Relaxed structures from a DFT study of these cases:
- TaCl5 adsorbed on a full inhibitor layer of butanethiol (bound by BuSH → C4H9S* + ½ H2; 5.9 per nm²) on bare Mo(110)
- the reaction [C4H9S]* + TaCl5 → Cl* + [C4H9S]TaCl4 at a full inhibitor layer of butanethiol (bound by BuSH → C4H9S* + ½ H2; 5.9 per nm²) on bare Mo(110)
- the reaction TaCl5 → TaCl4* + Cl* at a full inhibitor layer of butanethiol (bound by BuSH → C4H9S* + ½ H2; 5.9 per nm²) on bare Mo(110)
- TaCl5 adsorbed on a full inhibitor layer of butanethiol (bound by BuSH → C4H9S* + ½ H2; 5.9 per nm²), less one molecule per cell, on bare Mo(110)
- the reaction TaCl5 → TaCl4* + Cl* at a full inhibitor layer of butanethiol (bound by BuSH → C4H9S* + ½ H2; 5.9 per nm²), less one molecule per cell, on bare Mo(110)
- the reaction [C4H9S]* + TaCl5 → Cl* + [C4H9S]TaCl4* at a full inhibitor layer of butanethiol (bound by BuSH → C4H9S* + ½ H2; 5.9 per nm²), less one molecule per cell, on bare Mo(110)

They can include metastable forms and reference structures, such as a clean host or a free molecule. Learned potentials proposed many of the starting structures, and made any amorphous part.

A slab (C32ClH72Mo88S8), relaxed in r2SCAN+rVV10 with the first 44 atoms held:
201
Lattice="12.9631 0 0 -6.1003 11.8623 0 0 0 32.5" pbc="T T F"
Mo 6.482 0 6
Mo 9.15 0.539 6
Mo 11.819 1.078 6
Mo 1.525 1.618 6
Mo 4.194 2.157 6
Mo 6.863 2.696 6
Mo 9.532 3.235 6
Mo -0.762 3.774 6
Mo 1.906 4.314 6
Mo 4.575 4.853 6
Mo 7.244 5.392 6
Mo -3.05 5.931 6
Mo -0.381 6.47 6
Mo 2.288 7.01 6
Mo 4.957 7.549 6
Mo 7.625 8.088 6
Mo -2.669 8.627 6
Mo 0 9.166 6
Mo 2.669 9.706 6
Mo 5.338 10.245 6
Mo -4.957 10.784 6
Mo -2.288 11.323 6
Mo 0 0 8.223
Mo 2.669 0.539 8.223
Mo 5.338 1.078 8.223
Mo 8.007 1.618 8.223
Mo 10.676 2.157 8.223
Mo 0.381 2.696 8.223
Mo 3.05 3.235 8.223
Mo 5.719 3.774 8.223
Mo 8.388 4.314 8.223
Mo -1.906 4.853 8.223
Mo 0.763 5.392 8.223
Mo 3.431 5.931 8.223
Mo 6.1 6.47 8.223
Mo 8.769 7.01 8.223
Mo -1.525 7.549 8.223
Mo 1.144 8.088 8.223
Mo 3.813 8.627 8.223
Mo 6.482 9.166 8.223
Mo -3.813 9.706 8.223
Mo -1.144 10.245 8.223
Mo 1.525 10.784 8.223
Mo 4.194 11.323 8.223
Mo 9.149 0.544 10.445
Mo 11.8 1.099 10.419
Mo 1.547 1.6 10.433
Mo 6.825 2.714 10.445
Mo 1.895 4.353 10.44
Mo 4.556 4.87 10.442
Mo 7.248 5.372 10.446
Mo 9.899 5.937 10.444
Mo -2.656 8.615 10.421
Mo 2.661 9.726 10.4
Mo 5.355 10.22 10.441
Mo 6.491 0.001 10.458
Mo 4.178 2.165 10.472
Mo 9.561 3.245 10.493
Mo -0.76 3.766 10.456
Mo -0.404 6.447 10.475
Mo 2.281 7.012 10.476
Mo 4.965 7.541 10.46
Mo 7.611 8.093 10.455
Mo 0.023 9.166 10.463
Mo -4.954 10.774 10.451
Mo -2.268 11.332 10.495
Mo 12.946 0.001 12.531
Mo 8.01 1.611 12.549
Mo 0.379 2.708 12.543
Mo 3.098 3.247 12.556
Mo 6.106 6.462 12.588
Mo 8.76 6.984 12.582
Mo -1.468 7.607 12.615
Mo 1.159 8.102 12.567
Mo 3.816 8.617 12.561
Mo -3.764 9.686 12.576
Mo -1.156 10.21 12.619
Mo 4.202 11.288 12.555
Mo 2.575 0.51 12.739
Mo 5.767 3.773 12.658
Mo 8.362 4.301 12.656
Mo 0.832 5.397 12.658
Mo 3.424 5.935 12.703
Mo 1.553 10.75 12.699
Mo 5.374 1.034 12.759
Mo 10.66 2.111 12.762
Mo -1.927 4.874 12.766
Mo 6.494 9.191 12.784
S -5.076 10.709 14.345
S 9.305 0.708 14.365
S 3.672 1.896 14.412
S -0.973 3.373 14.389
S -2.656 6.535 14.412
S 5.111 7.85 14.409
S -0.069 11.285 14.538
S 7.136 3.646 14.684
Cl 2.157 5.568 14.879
H 7.528 5.904 15.507
H -0.149 6.327 15.842
H -1.469 9.729 15.75
H -2.06 11.384 15.85
C -1.17 10.76 15.946
C 7.159 4.98 15.963
H -0.418 8.027 15.994
H 3.594 8.662 16.039
C 4.652 8.403 16.137
C 9.001 1.089 16.152
H 7.933 1.322 16.189
C 3.253 2.147 16.201
H 2.389 2.815 16.183
C -0.959 3.59 16.215
C -2.205 6.839 16.18
C -5.31 10.888 16.178
H 9.55 2.013 16.343
H 6.129 5.139 16.281
H 5.219 9.323 16.298
H 6.59 11.122 16.294
H -0.264 4.415 16.383
C -0.726 7.061 16.408
H -1.964 3.91 16.496
H -2.806 7.703 16.474
H -4.739 11.776 16.458
H 2.955 1.175 16.604
H 0.421 1.995 16.562
H 4.624 3.735 16.595
H 9.036 4.293 16.704
H -2.564 5.973 16.737
H 7.505 8.8 16.683
H 5.306 2.138 16.83
H -3.837 9.468 16.797
H 11.716 1.557 16.865
H 2.674 10.958 16.91
C -0.519 2.365 16.982
C 4.402 2.738 16.988
H 4.29 6.486 17.018
C -4.892 9.686 16.995
H 4.32 11.563 16.998
C 8.04 4.515 17.107
C 3.269 11.854 17.123
C 4.879 7.386 17.232
H 5.93 7.083 17.252
H 0.364 10.228 17.348
C -0.487 10.916 17.288
H 6.027 0.065 17.381
H 7.662 3.565 17.503
H 1.729 6.521 17.62
H 8.486 6.488 17.814
H 1.376 8.235 17.778
C -0.374 6.972 17.891
C 1.1 7.243 18.148
C 8.161 5.53 18.231
H -0.638 5.975 18.263
H -1.915 9.669 18.299
C -1.447 10.649 18.442
H -2.262 11.381 18.401
C -0.335 2.71 18.458
C 4.077 2.817 18.477
H 0.388 3.531 18.541
H -0.99 7.677 18.463
H 3.486 8.402 18.508
C -5.091 9.97 18.484
C 9.127 0.467 18.555
H 8.089 0.809 18.643
H 3.228 3.496 18.627
C 4.481 7.96 18.59
H 6.836 10.289 18.649
H 9.751 1.349 18.746
H 7.171 5.713 18.661
H 3.747 1.833 18.831
H 5.157 8.785 18.84
H -4.47 10.828 18.76
H 1.1 1.164 18.924
H -1.28 3.096 18.86
H 5.627 4.249 18.948
H 10.127 4.942 18.927
H 12.389 0.7 19.229
H 6.099 2.572 19.213
H 1.342 7.2 19.212
H 7.493 7.975 19.243
H -3.763 8.412 19.21
C 0.137 1.528 19.288
C 5.27 3.28 19.301
C 9.119 5.086 19.326
C 8.193 8.797 19.397
H 3.826 6.093 19.474
H 2.657 10.394 19.456
H 4.336 10.915 19.549
C 3.302 11.263 19.604
C 4.486 6.931 19.711
H 8.799 4.135 19.762
C -0.766 10.703 19.801
H 5.487 6.525 19.879
H 0.03 9.956 19.866
H -0.312 11.684 19.973
H 9.184 5.82 20.131
H 0.256 1.795 20.34
H 5.021 3.381 20.359
H 8.138 9.091 20.447
H -1.471 10.513 20.613
H 3.13 11.641 20.614
H 4.147 7.369 20.653

A molecule (C4Cl4H9STa), relaxed in r2SCAN+rVV10:
19
C4Cl4H9STa
C -1.412 -2.241 0.928
C -0.446 -1.196 0.388
C -0.75 -0.827 -1.057
C 0.188 0.208 -1.66
S -0.064 1.875 -0.934
H -2.442 -1.877 0.893
H -1.367 -3.161 0.341
H -1.184 -2.495 1.963
H 0.583 -1.563 0.459
H -0.493 -0.296 1.009
H -0.677 -1.724 -1.684
H -1.784 -0.478 -1.143
H -0.028 0.356 -2.719
H 1.233 -0.07 -1.549
Ta 1.474 2.561 0.679
Cl 2.761 0.662 0.331
Cl 1.12 1.973 2.855
Cl 0.076 4.4 0.867
Cl 3.212 3.892 0.035

A slab (C36Cl5H81Mo88S9Ta), relaxed in r2SCAN+rVV10 with the first 44 atoms held:
220
Lattice="12.9631 0 0 -6.1003 11.8623 0 0 0 32.5" pbc="T T F"
Mo 6.482 0 6
Mo 9.15 0.539 6
Mo 11.819 1.078 6
Mo 1.525 1.618 6
Mo 4.194 2.157 6
Mo 6.863 2.696 6
Mo 9.532 3.235 6
Mo -0.762 3.774 6
Mo 1.906 4.314 6
Mo 4.575 4.853 6
Mo 7.244 5.392 6
Mo -3.05 5.931 6
Mo -0.381 6.47 6
Mo 2.288 7.01 6
Mo 4.957 7.549 6
Mo 7.625 8.088 6
Mo -2.669 8.627 6
Mo 0 9.166 6
Mo 2.669 9.706 6
Mo 5.338 10.245 6
Mo -4.957 10.784 6
Mo -2.288 11.323 6
Mo 0 0 8.223
Mo 2.669 0.539 8.223
Mo 5.338 1.078 8.223
Mo 8.007 1.618 8.223
Mo 10.676 2.157 8.223
Mo 0.381 2.696 8.223
Mo 3.05 3.235 8.223
Mo 5.719 3.774 8.223
Mo 8.388 4.314 8.223
Mo -1.906 4.853 8.223
Mo 0.763 5.392 8.223
Mo 3.431 5.931 8.223
Mo 6.1 6.47 8.223
Mo 8.769 7.01 8.223
Mo -1.525 7.549 8.223
Mo 1.144 8.088 8.223
Mo 3.813 8.627 8.223
Mo 6.482 9.166 8.223
Mo -3.813 9.706 8.223
Mo -1.144 10.245 8.223
Mo 1.525 10.784 8.223
Mo 4.194 11.323 8.223
Mo 9.15 0.536 10.415
Mo 11.798 1.112 10.396
Mo 6.846 2.713 10.419
Mo 1.897 4.325 10.442
Mo 4.534 4.859 10.416
Mo 7.254 5.378 10.435
Mo -0.388 6.461 10.446
Mo 4.977 7.561 10.443
Mo 7.615 8.103 10.411
Mo -2.654 8.63 10.427
Mo 5.357 10.215 10.436
Mo -4.942 10.782 10.441
Mo 6.473 0.001 10.518
Mo 1.558 1.619 10.463
Mo 4.175 2.132 10.456
Mo 9.537 3.246 10.538
Mo -0.754 3.777 10.472
Mo -3.049 5.929 10.454
Mo 2.3 7.016 10.467
Mo 0.006 9.177 10.488
Mo 2.649 9.718 10.459
Mo -2.266 11.334 10.496
Mo 5.728 3.753 12.522
Mo 3.499 5.939 12.546
Mo 8.778 7.016 12.524
Mo -3.787 9.676 12.517
Mo 4.29 11.324 12.511
Mo 6.866 11.851 12.522
Mo 0.351 2.666 12.556
Mo 6.098 6.471 12.554
Mo -1.488 7.536 12.637
Mo 5.353 1.027 12.669
Mo 8.01 1.631 12.673
Mo 10.676 2.117 12.687
Mo 3.054 3.207 12.693
Mo 0.781 5.461 12.733
Mo 1.158 7.993 12.67
Mo 3.891 8.61 12.692
Mo -1.14 10.237 12.732
Mo 1.611 10.821 12.7
Mo 2.575 0.543 12.768
Mo 8.338 4.354 12.754
Mo -1.853 4.873 12.822
Mo 6.531 9.193 12.757
S 9.23 0.404 14.37
S 6.994 3.136 14.425
Cl 2.448 4.84 14.449
S 9.421 5.767 14.417
S -5.101 10.738 14.378
S -1.019 3.242 14.477
S 5.378 7.816 14.452
Cl 2.186 9.146 14.603
S 3.352 1.894 14.688
S -0.384 11.507 14.688
Cl -1.737 8.602 14.797
Ta 0.395 7.429 15.324
H 10.915 1.581 15.802
H 1.352 2.745 15.826
H -2.502 11.764 15.849
H 6.099 11 15.947
H 0.357 0.481 15.992
C 11.11 2.626 16.022
H 10.156 3.158 16.024
H 6.105 4.635 16.011
C 7.157 11.256 16.03
H 5.332 3.056 16.078
C 6.298 3.562 16.094
C -1.533 11.373 16.145
H 1.607 11.774 16.097
C 8.699 0.363 16.152
C 2.26 2.242 16.163
H 7.874 5.511 16.179
C 8.932 5.762 16.197
C 5.185 8.298 16.23
H 4.117 8.501 16.323
H 5.745 9.224 16.332
H 8.594 1.417 16.397
H -1.635 10.315 16.357
H 1.997 1.257 16.549
Cl -0.918 5.856 16.472
H -2.797 7.459 16.619
H 8.46 7.813 16.633
H 9.496 4.95 16.651
S 2.242 6.604 16.718
H 3.294 4 16.894
C 9.204 7.063 16.921
H 3.662 10.486 16.868
H 6.627 6.974 17.142
Cl 0.272 9.068 17.141
H 5.263 1.268 17.158
H 8.169 3.447 17.175
H 4.95 6.41 17.214
H -4.07 10.846 17.239
C 3.47 11.519 17.169
H 10.542 0.153 17.261
C -1.093 2.778 17.323
C 2.984 3.015 17.255
C 7.113 3.208 17.323
H -0.447 3.651 17.289
C 5.593 7.294 17.286
H 7.673 9.595 17.295
C -5.151 10.68 17.27
C 5.157 0.2 17.351
H -0.445 1.911 17.464
H 7.058 2.135 17.51
H 3.887 2.473 17.541
H 0.061 11.67 17.524
H 1.302 3.881 18.243
H 6.637 5.029 18.349
H 10.338 3.832 18.377
C 9.254 6.865 18.434
H 0.514 0.535 18.468
H 3.363 0.468 18.525
H 10.194 2.093 18.507
C 10.92 2.913 18.509
C 2.112 3.195 18.493
C 6.6 3.956 18.55
C 2.119 7.102 18.475
H 2.176 8.193 18.515
H 1.92 10.823 18.481
H 6.119 11.188 18.486
C -5.758 11.319 18.52
C 2.746 11.539 18.525
H 9.853 5.974 18.65
C 5.422 7.971 18.649
C -1.764 11.833 18.615
H 8.389 0.662 18.669
H 5.543 3.716 18.703
H 4.42 8.406 18.674
H 6.113 8.817 18.707
H -1.967 10.761 18.711
H 1.643 2.24 18.758
H 8.254 6.668 18.831
H -0.001 6.965 18.81
H -2.027 8.156 18.836
H -3.575 8.987 18.834
H 3.033 6.701 18.919
C -3.077 8.064 19.126
H 0.889 5.536 19.29
C 0.923 6.628 19.279
H 3.388 4.656 19.45
H 4.13 10.266 19.622
C 2.881 3.721 19.695
H 8.434 3.977 19.705
C 3.638 11.235 19.721
H 10.518 0.13 19.837
H 5.323 1.521 19.767
C -1.317 2.963 19.845
C 7.399 3.646 19.808
H 4.973 6.198 19.829
C 5.061 0.464 19.86
H -0.629 3.811 19.878
C 5.605 7.087 19.875
C -5.231 10.811 19.855
H -4.155 10.972 19.948
H -0.731 2.055 20.012
H 7.413 2.574 20.018
H 3.638 3.006 20.024
H 6.635 6.747 19.988
H 7.547 9.743 19.99
H -0.11 11.769 20.008
H -3.131 7.985 20.214
H 2.217 3.915 20.541
H 3.054 11.217 20.643
H 10.946 3.066 20.677
H 6.973 4.149 20.68
C 0.993 7.153 20.71
H 0.938 8.248 20.688
H -5.72 11.336 20.679
H 4.453 0.349 20.76
H 5.34 7.636 20.782
H -1.101 6.806 21.142
H 1.966 6.902 21.149
C -0.124 6.594 21.582
H -0.036 5.508 21.68
H -0.108 7.02 22.587

A slab (C32Cl5H72Mo88S8Ta), relaxed in r2SCAN+rVV10 with the first 44 atoms held:
206
Lattice="12.9631 0 0 -6.1003 11.8623 0 0 0 30" pbc="T T F"
Mo 6.482 0 6
Mo 9.15 0.539 6
Mo 11.819 1.078 6
Mo 1.525 1.618 6
Mo 4.194 2.157 6
Mo 6.863 2.696 6
Mo 9.532 3.235 6
Mo -0.762 3.774 6
Mo 1.906 4.314 6
Mo 4.575 4.853 6
Mo 7.244 5.392 6
Mo -3.05 5.931 6
Mo -0.381 6.47 6
Mo 2.288 7.01 6
Mo 4.957 7.549 6
Mo 7.625 8.088 6
Mo -2.669 8.627 6
Mo 0 9.166 6
Mo 2.669 9.706 6
Mo 5.338 10.245 6
Mo -4.957 10.784 6
Mo -2.288 11.323 6
Mo 0 0 8.223
Mo 2.669 0.539 8.223
Mo 5.338 1.078 8.223
Mo 8.007 1.618 8.223
Mo 10.676 2.157 8.223
Mo 0.381 2.696 8.223
Mo 3.05 3.235 8.223
Mo 5.719 3.774 8.223
Mo 8.388 4.314 8.223
Mo -1.906 4.853 8.223
Mo 0.763 5.392 8.223
Mo 3.431 5.931 8.223
Mo 6.1 6.47 8.223
Mo 8.769 7.01 8.223
Mo -1.525 7.549 8.223
Mo 1.144 8.088 8.223
Mo 3.813 8.627 8.223
Mo 6.482 9.166 8.223
Mo -3.813 9.706 8.223
Mo -1.144 10.245 8.223
Mo 1.525 10.784 8.223
Mo 4.194 11.323 8.223
Mo 9.134 0.54 10.449
Mo 11.787 1.091 10.418
Mo 6.838 2.723 10.445
Mo 1.89 4.335 10.443
Mo 7.26 5.369 10.431
Mo 2.306 7.002 10.438
Mo 7.609 8.094 10.435
Mo -2.654 8.612 10.444
Mo 2.656 9.726 10.438
Mo 5.364 10.219 10.426
Mo -2.309 11.341 10.425
Mo 0.396 11.848 10.438
Mo 1.533 1.595 10.454
Mo 4.181 2.162 10.464
Mo 9.549 3.238 10.487
Mo -0.762 3.764 10.473
Mo 4.551 4.862 10.457
Mo -3.046 5.931 10.457
Mo -0.397 6.46 10.508
Mo 4.968 7.547 10.451
Mo 0.012 9.169 10.453
Mo -4.956 10.782 10.456
Mo 12.923 0.013 12.584
Mo 5.311 1.053 12.573
Mo 7.977 1.611 12.579
Mo 0.336 2.661 12.579
Mo 3.106 3.252 12.609
Mo 0.882 5.446 12.649
Mo 6.142 6.473 12.576
Mo 8.756 6.984 12.581
Mo 1.166 8.067 12.611
Mo 3.831 8.661 12.563
Mo -3.797 9.689 12.558
Mo -1.154 10.256 12.568
Mo 4.212 11.276 12.572
Mo 10.65 2.109 12.65
Mo 5.762 3.772 12.693
Mo 8.385 4.301 12.683
Mo 3.443 5.913 12.681
Mo -1.5 7.58 12.698
Mo 6.508 9.171 12.712
Mo 2.619 0.503 12.775
Mo -1.928 4.79 12.766
Mo 1.512 10.779 12.762
S 9.051 0.372 14.344
S 4.759 7.346 14.347
S 3.941 1.872 14.39
S -0.158 4.131 14.389
S -2.831 6.477 14.449
S 0.131 9.38 14.383
S -4.921 10.873 14.372
S 7.202 3.536 14.68
H 7.413 5.728 15.744
H -2.711 8.358 15.871
H 11.333 0.828 15.957
H 2.198 4.558 16.057
C 7.275 4.71 16.121
C -2.793 7.295 16.113
H 0.289 10.959 16.127
C 9.244 0.397 16.182
H 1.036 0.54 16.161
C 3.973 2.274 16.203
H 0.431 2.765 16.223
H 4.122 3.357 16.21
C 0.191 3.829 16.179
C 4.627 7.135 16.176
C 0.201 9.87 16.169
C -5.029 11.31 16.177
H 4.814 6.075 16.353
H 3.59 7.357 16.437
H 6.598 7.95 16.409
H 2.274 9.383 16.381
H 6.006 1.665 16.456
H 10.378 2.193 16.52
H -0.715 7.001 16.512
H 6.967 10.933 16.521
H -2.933 10.997 16.502
H 3.171 11.207 16.471
H 8.338 0.86 16.582
C 10.507 1.11 16.623
H 2.97 2.061 16.58
H 9.35 4.431 16.583
H 6.3 4.639 16.612
H 9.186 7.109 16.551
H -0.775 9.618 16.591
H -0.744 3.992 16.718
C 1.325 4.676 16.71
H 1.053 5.736 16.657
H 5.306 9.066 16.821
C 5.62 8.017 16.907
C 1.341 9.248 16.943
C 5.056 1.573 16.997
C -1.675 6.817 17.009
H 1.196 8.165 17.028
C -3.881 10.797 17.019
H 4.833 0.505 17.078
C 8.378 4.254 17.06
H -1.754 5.735 17.147
H -3.96 9.71 17.122
H 8.298 3.167 17.186
H -0.069 1.461 17.936
C 10.851 0.73 18.063
C 1.665 4.288 18.147
H 3.719 4.985 18.15
H 4.956 11.516 18.096
H 1.928 3.225 18.187
H -1.621 8.586 18.231
H 1.523 10.971 18.207
H 2.363 0.671 18.28
H 5.376 3.262 18.284
H 8.408 5.989 18.349
C 1.452 9.886 18.327
C 5.19 2.187 18.391
C 8.335 4.899 18.441
H 6.106 6.58 18.419
C -1.711 7.504 18.371
C 5.769 7.62 18.373
C -3.881 11.453 18.399
C 12.042 1.492 18.616
H 7.734 8.5 18.645
H 3.574 9.555 18.578
H 9.981 0.888 18.712
H 7.267 1.642 18.709
C 2.8 5.116 18.727
H 2.554 6.181 18.708
H -1.16 2.538 18.818
H 0.776 4.392 18.779
H -2.695 7.344 18.828
H 4.237 2.099 18.926
H 10.424 4.557 18.918
H 7.359 4.699 18.898
H 0.367 7.137 18.877
H 4.793 7.644 18.864
H 0.526 9.704 18.884
H -1.829 10.932 18.886
H -4.866 11.334 18.861
C 6.746 8.518 19.117
C 2.644 9.387 19.127
H 6.403 9.557 19.124
C 6.302 1.563 19.221
C -0.626 7.011 19.316
H 2.565 8.317 19.332
C -2.825 10.895 19.339
H 6.111 0.504 19.408
C 9.437 4.377 19.351
H 12.383 1.021 19.543
H 9.341 3.299 19.509
H -0.754 5.952 19.546
H -3.039 9.854 19.592
H 3.007 4.836 19.761
H 2.729 9.903 20.085
H 6.401 2.056 20.189
H 6.868 8.212 20.157
H 9.421 4.853 20.332
H -0.643 7.554 20.263
H -2.796 11.462 20.27
Cl 1.812 2.094 20.998
Cl -0.71 3.971 21.62
Cl 10.484 1.278 21.754
Cl 7.037 11.294 21.769
Ta -0.225 1.724 22.065
Cl 0.134 1.865 24.272

A slab (C32Cl5H72Mo88S8Ta), relaxed in r2SCAN+rVV10 with the first 44 atoms held:
206
Lattice="12.9631 0 0 -6.1003 11.8623 0 0 0 30" pbc="T T F"
Mo 6.482 0 6
Mo 9.15 0.539 6
Mo 11.819 1.078 6
Mo 1.525 1.618 6
Mo 4.194 2.157 6
Mo 6.863 2.696 6
Mo 9.532 3.235 6
Mo -0.762 3.774 6
Mo 1.906 4.314 6
Mo 4.575 4.853 6
Mo 7.244 5.392 6
Mo -3.05 5.931 6
Mo -0.381 6.47 6
Mo 2.288 7.01 6
Mo 4.957 7.549 6
Mo 7.625 8.088 6
Mo -2.669 8.627 6
Mo 0 9.166 6
Mo 2.669 9.706 6
Mo 5.338 10.245 6
Mo -4.957 10.784 6
Mo -2.288 11.323 6
Mo 0 0 8.223
Mo 2.669 0.539 8.223
Mo 5.338 1.078 8.223
Mo 8.007 1.618 8.223
Mo 10.676 2.157 8.223
Mo 0.381 2.696 8.223
Mo 3.05 3.235 8.223
Mo 5.719 3.774 8.223
Mo 8.388 4.314 8.223
Mo -1.906 4.853 8.223
Mo 0.763 5.392 8.223
Mo 3.431 5.931 8.223
Mo 6.1 6.47 8.223
Mo 8.769 7.01 8.223
Mo -1.525 7.549 8.223
Mo 1.144 8.088 8.223
Mo 3.813 8.627 8.223
Mo 6.482 9.166 8.223
Mo -3.813 9.706 8.223
Mo -1.144 10.245 8.223
Mo 1.525 10.784 8.223
Mo 4.194 11.323 8.223
Mo 9.134 0.539 10.445
Mo 11.786 1.093 10.413
Mo 6.837 2.726 10.435
Mo 7.259 5.377 10.438
Mo 2.302 7.005 10.449
Mo 7.611 8.094 10.436
Mo -2.649 8.613 10.441
Mo 2.657 9.726 10.44
Mo 5.36 10.222 10.429
Mo -4.961 10.777 10.447
Mo -2.308 11.339 10.427
Mo 0.394 11.848 10.434
Mo 1.532 1.596 10.452
Mo 4.18 2.164 10.473
Mo 9.552 3.242 10.489
Mo -0.761 3.763 10.474
Mo 1.899 4.328 10.459
Mo 4.55 4.865 10.454
Mo -3.047 5.93 10.458
Mo -0.394 6.455 10.508
Mo 4.968 7.548 10.455
Mo 0.014 9.169 10.458
Mo 12.929 0.023 12.575
Mo 5.315 1.066 12.582
Mo 7.959 1.61 12.559
Mo 0.324 2.661 12.574
Mo 3.115 3.256 12.632
Mo 6.139 6.49 12.585
Mo 8.755 6.989 12.579
Mo 1.162 8.068 12.623
Mo 3.842 8.662 12.57
Mo -3.775 9.692 12.56
Mo -1.146 10.245 12.58
Mo 4.208 11.275 12.576
Mo 2.616 0.495 12.732
Mo 10.639 2.109 12.653
Mo 5.771 3.783 12.675
Mo 8.379 4.304 12.688
Mo 0.879 5.445 12.66
Mo 3.439 5.913 12.674
Mo -1.496 7.569 12.68
Mo 6.518 9.189 12.71
Mo -1.932 4.783 12.781
Mo 1.517 10.787 12.767
S 9.047 0.428 14.337
S 3.88 1.742 14.398
S -0.142 4.117 14.402
S -2.818 6.471 14.442
S 4.692 7.312 14.365
S 0.157 9.441 14.421
S -5.033 10.764 14.364
S 7.165 3.608 14.702
H 7.349 5.873 15.593
H -2.491 8.321 15.882
H 2.327 4.141 16.007
C 7.144 4.895 16.038
H 11.209 0.928 16.149
C -2.663 7.265 16.109
H 0.248 11.157 16.052
H 3.734 0.224 16.219
C 9.097 0.554 16.178
C 3.756 1.316 16.19
H 0.323 2.617 16.176
C 0.232 3.705 16.167
C 4.301 7.105 16.159
C 0.11 10.079 16.171
C -5.356 11.074 16.177
H 0.85 0.297 16.268
H 3.243 7.362 16.255
H 6.556 10.816 16.325
H 6.126 4.897 16.439
H 4.422 6.042 16.375
H 8.167 1.053 16.466
H 5.86 1.529 16.529
H 2.796 1.705 16.541
H 10.23 2.356 16.457
H -0.615 6.739 16.457
H -0.913 9.9 16.516
H 2.983 11.384 16.534
H 1.365 5.471 16.622
H -3.65 7.163 16.565
C 10.321 1.288 16.684
H -0.647 3.981 16.749
C 1.487 4.382 16.673
H 9.157 4.595 16.716
H 6.241 7.822 16.731
H 2.131 9.555 16.669
H -3.415 10.333 16.731
H 4.967 9.03 16.822
H 4.936 2.965 16.888
C 4.922 1.874 16.98
C -1.579 6.668 16.975
C 5.194 7.974 17.022
C 8.139 4.505 17.116
H -1.782 5.602 17.121
C 1.131 9.476 17.111
C -4.437 10.339 17.13
H 0.939 8.406 17.242
H -4.741 9.29 17.205
H 8.002 3.444 17.36
H 3.901 4.466 18.049
H 1.928 2.864 18.139
C 1.795 3.951 18.105
C 10.49 1.057 18.185
H 8.147 6.383 18.192
H -1.294 8.416 18.195
H -0.352 1.505 18.265
C -1.508 7.352 18.337
H 1.211 11.268 18.293
H 1.987 0.175 18.405
C 4.86 1.471 18.449
C 8.002 5.316 18.401
H 4.486 11.841 18.36
H 4.856 0.377 18.521
C 5.023 7.673 18.507
C 1.085 10.193 18.462
C -4.437 10.995 18.51
H 9.576 1.365 18.708
H -1.392 2.86 18.72
H 0.932 4.159 18.747
C 3.022 4.643 18.675
H 2.866 5.723 18.727
H 5.287 6.628 18.691
C 11.688 1.775 18.784
H 6.974 5.223 18.77
H 0.524 6.733 18.798
H -2.493 7.307 18.814
H 3.968 7.768 18.775
H 6.979 1.705 18.857
H 3.913 1.809 18.883
H 0.087 10.072 18.897
H -5.46 11.038 18.898
H 3.141 9.855 19.046
H 10.006 4.909 19.127
H 6.01 3.132 19.23
H 6.926 8.475 19.161
H 5.599 9.633 19.234
H -2.505 10.257 19.154
C 6.017 2.039 19.258
C -0.469 6.727 19.256
C 5.863 8.583 19.389
C 2.136 9.708 19.447
C 8.972 4.852 19.477
H -0.718 5.688 19.484
C -3.539 10.283 19.509
H 3.243 4.293 19.683
H 2.013 8.645 19.668
H -3.857 9.249 19.663
H 11.809 1.516 19.836
H 8.779 3.812 19.753
H -0.4 7.255 20.209
H 5.965 1.732 20.304
H 8.898 5.454 20.384
H 5.724 8.36 20.447
H 2.074 10.252 20.391
H -3.55 10.785 20.477
Cl 1.925 1.94 21.013
Cl -1.544 3.92 21.798
Cl 1.503 5.039 21.924
Ta 0.456 2.998 22.437
Cl 12.337 0.941 22.743
Cl 1.025 3.143 24.62
